Relaxed surfaces of Ca2SiO4 (Pnma)

Miller indices refer to the conventional cell with roughly a = 11.2 Å, b = 6.7 Å, c = 5.1 Å. A slab's termination, or an adsorbate's site, needn't be the most stable one. Unless it was free, the lattice is the bulk crystal's, which may come from another functional.

A (010) slab (48 Ca, 96 O and 24 Si atoms), relaxed in r2SCAN+rVV10 with the first 68 atoms held:
168
Lattice="10.1286 0 0 0 11.138 0 0 0 35.1969" pbc="T T F"
O 1.03 3.753 13.866
O 6.094 3.753 13.866
O 1.503 9.322 13.866
O 6.567 9.322 13.866
Ca 0 0 14.236
Ca 5.064 0 14.236
Ca 2.532 5.569 14.236
Ca 7.596 5.569 14.236
O 3.562 1.816 14.605
O 8.626 1.816 14.605
O 4.035 7.385 14.605
O 9.099 7.385 14.605
O 1.276 1.031 15.917
O 6.34 1.031 15.917
Si 2.9 1.077 15.917
Si 7.964 1.077 15.917
Ca 0.055 3.127 15.917
Ca 5.12 3.127 15.917
O 4.034 5.129 15.917
O 9.098 5.129 15.917
O 1.256 6.6 15.917
Si 4.696 6.646 15.917
O 6.321 6.6 15.917
Si 9.761 6.646 15.917
Ca 2.477 8.696 15.917
Ca 7.541 8.696 15.917
O 3.562 10.698 15.917
O 8.627 10.698 15.917
O 3.562 1.816 17.229
O 8.626 1.816 17.229
O 4.035 7.385 17.229
O 9.099 7.385 17.229
Ca 0 0 17.598
Ca 5.064 0 17.598
Ca 2.532 5.569 17.598
Ca 7.596 5.569 17.598
O 1.03 3.753 17.968
O 6.094 3.753 17.968
O 1.503 9.322 17.968
O 6.567 9.322 17.968
O 1.502 0.44 19.28
O 6.566 0.44 19.28
Ca 2.587 2.442 19.28
Ca 7.652 2.442 19.28
Si 0.368 4.492 19.28
O 3.808 4.538 19.28
Si 5.432 4.492 19.28
O 8.872 4.538 19.28
O 1.03 6.009 19.28
O 6.094 6.009 19.28
Ca 5.009 8.011 19.28
Ca 10.073 8.011 19.28
Si 2.164 10.061 19.28
O 3.789 10.107 19.28
Si 7.228 10.061 19.28
O 8.853 10.107 19.28
O 1.03 3.753 20.592
O 6.094 3.753 20.592
O 1.503 9.322 20.592
O 6.567 9.322 20.592
Ca 0 0 20.961
Ca 5.064 0 20.961
Ca 2.532 5.569 20.961
Ca 7.596 5.569 20.961
O 3.562 1.816 21.331
O 8.626 1.816 21.331
O 4.035 7.385 21.331
O 9.099 7.385 21.331
Ca 7.81 5.394 7.723
Ca 4.851 10.963 7.723
O 3.652 1.713 7.921
O 9.009 7.282 7.921
O 7.907 2.606 8.26
O 4.753 8.175 8.26
O 4.281 5.316 8.822
O 8.38 10.885 8.822
O 6.109 0.948 9.208
Si 2.84 1.175 9.238
Si 7.736 1.219 9.153
Ca 5.087 3.134 9.245
O 6.552 6.517 9.208
Si 9.821 6.744 9.238
Si 4.925 6.788 9.153
Ca 7.573 8.703 9.245
O 1.242 1.263 9.276
O 9.288 5.161 9.304
O 1.29 6.832 9.276
O 3.373 10.73 9.304
Ca 9.981 3.027 9.464
Ca 2.68 8.596 9.464
O 3.574 1.91 10.529
O 9.087 7.479 10.529
O 8.515 1.641 10.57
Ca 2.599 5.448 10.611
O 4.146 7.21 10.57
Ca 10.061 11.017 10.611
Ca 5 0.034 10.954
Ca 7.661 5.603 10.954
O 6.116 3.768 11.236
O 6.545 9.337 11.236
O 1.04 3.723 11.255
O 1.492 9.292 11.255
O 1.444 0.433 12.491
Si 0.406 4.507 12.547
O 3.813 4.525 12.51
Si 5.434 4.492 12.549
O 1.089 6.002 12.491
Si 2.126 10.076 12.547
Si 7.227 10.061 12.549
O 8.848 10.094 12.51
O 6.549 0.436 12.576
Ca 2.551 2.431 12.568
Ca 7.653 2.421 12.583
O 8.906 4.536 12.56
O 6.112 6.005 12.576
Ca 5.008 7.99 12.583
Ca 10.11 8 12.568
O 3.755 10.105 12.56
Si 2.934 1.061 22.643
Si 7.966 1.077 22.649
Ca 0.023 3.147 22.627
Ca 5.121 3.149 22.618
Si 4.695 6.646 22.649
Si 9.726 6.63 22.643
Ca 2.509 8.716 22.627
Ca 7.539 8.718 22.618
O 1.308 1.039 22.662
O 6.343 1.034 22.671
O 3.999 5.142 22.652
O 9.054 5.13 22.678
O 1.224 6.608 22.662
O 6.318 6.603 22.671
O 3.607 10.699 22.678
O 8.662 10.711 22.652
O 3.597 1.81 23.948
O 8.624 1.834 23.949
O 4.037 7.403 23.949
O 9.064 7.379 23.948
Ca 0.031 0.076 24.327
Ca 2.502 5.645 24.327
Ca 5.123 0.031 24.51
Ca 7.537 5.6 24.51
O 1.083 3.757 24.64
O 5.979 3.86 24.628
O 1.449 9.326 24.64
O 6.681 9.429 24.628
Ca 2.604 2.425 25.819
Ca 10.056 7.994 25.819
Ca 7.384 2.504 25.892
O 8.867 4.306 25.923
Ca 5.276 8.073 25.892
O 3.794 9.875 25.923
Si 0.328 4.355 25.979
Si 5.29 4.449 26.036
O 3.624 4.568 26
Si 2.204 9.924 25.979
Si 7.371 10.018 26.036
O 9.037 10.137 26
O 6.781 0.388 26.139
O 5.879 5.957 26.139
O 1.59 0.349 26.165
O 0.943 5.918 26.165
O 5.649 3.361 27.149
O 7.012 8.93 27.149
O 1.079 3.574 27.241
O 1.454 9.143 27.241
Ca 2.418 5.228 27.672
Ca 0.114 10.797 27.672

A (010) slab (24 Ca, 48 O and 12 Si atoms), relaxed in r2SCAN+rVV10 with the first 34 atoms held:
84
Lattice="5.0643 0 0 0 11.138 0 0 0 35.1969" pbc="T T F"
O 1.03 3.753 13.866
O 1.503 9.322 13.866
Ca 0 0 14.236
Ca 2.532 5.569 14.236
O 3.562 1.816 14.605
O 4.035 7.385 14.605
O 1.276 1.031 15.917
Si 2.9 1.077 15.917
Ca 0.055 3.127 15.917
O 4.034 5.129 15.917
O 1.256 6.6 15.917
Si 4.696 6.646 15.917
Ca 2.477 8.696 15.917
O 3.562 10.698 15.917
O 3.562 1.816 17.229
O 4.035 7.385 17.229
Ca 0 0 17.598
Ca 2.532 5.569 17.598
O 1.03 3.753 17.968
O 1.503 9.322 17.968
O 1.502 0.44 19.28
Ca 2.587 2.442 19.28
Si 0.368 4.492 19.28
O 3.808 4.538 19.28
O 1.03 6.009 19.28
Ca 5.009 8.011 19.28
Si 2.164 10.061 19.28
O 3.789 10.107 19.28
O 1.03 3.753 20.592
O 1.503 9.322 20.592
Ca 0 0 20.961
Ca 2.532 5.569 20.961
O 3.562 1.816 21.331
O 4.035 7.385 21.331
O 3.618 1.497 7.801
Ca 4.855 10.617 7.775
O 4.594 8.214 8.278
O 4.259 5.343 8.918
O 1.182 0.938 9.042
Si 2.816 1.033 9.135
Ca 4.948 3.18 9.156
Si 4.869 6.85 9.221
O 1.391 6.718 9.42
O 3.413 10.649 9.379
Ca 2.575 8.558 9.547
O 3.415 1.922 10.389
O 4.045 7.262 10.631
Ca 2.631 5.417 10.671
Ca 5.035 0.115 10.938
O 0.959 3.657 11.21
O 1.417 9.407 11.283
Si 0.38 4.476 12.525
O 3.819 4.51 12.544
O 1.093 5.956 12.494
O 3.768 10.142 12.541
O 1.496 0.485 12.59
Ca 2.578 2.475 12.587
Ca 5.046 7.953 12.558
Si 2.145 10.098 12.576
Ca 0.046 3.094 22.61
O 4.029 5.084 22.607
Si 4.677 6.609 22.621
Ca 2.514 8.754 22.638
O 1.287 1.059 22.653
Si 2.912 1.093 22.672
O 1.235 6.565 22.656
O 3.626 10.751 22.703
O 3.949 7.3 23.914
O 3.492 1.912 23.987
Ca 2.503 5.454 24.259
Ca 0.099 0.152 24.526
O 1.513 9.444 24.566
O 0.882 3.647 24.808
Ca 0.043 8.149 25.649
O 0.881 6.058 25.818
O 3.923 9.989 25.777
Ca 2.416 2.389 26.041
Si 2.336 9.857 25.976
Si 0.284 4.536 26.062
O 3.714 4.63 26.155
O 1.727 0.226 26.279
O 2.061 8.493 26.919
O 1.085 4.072 27.396
Ca 2.322 6.09 27.422
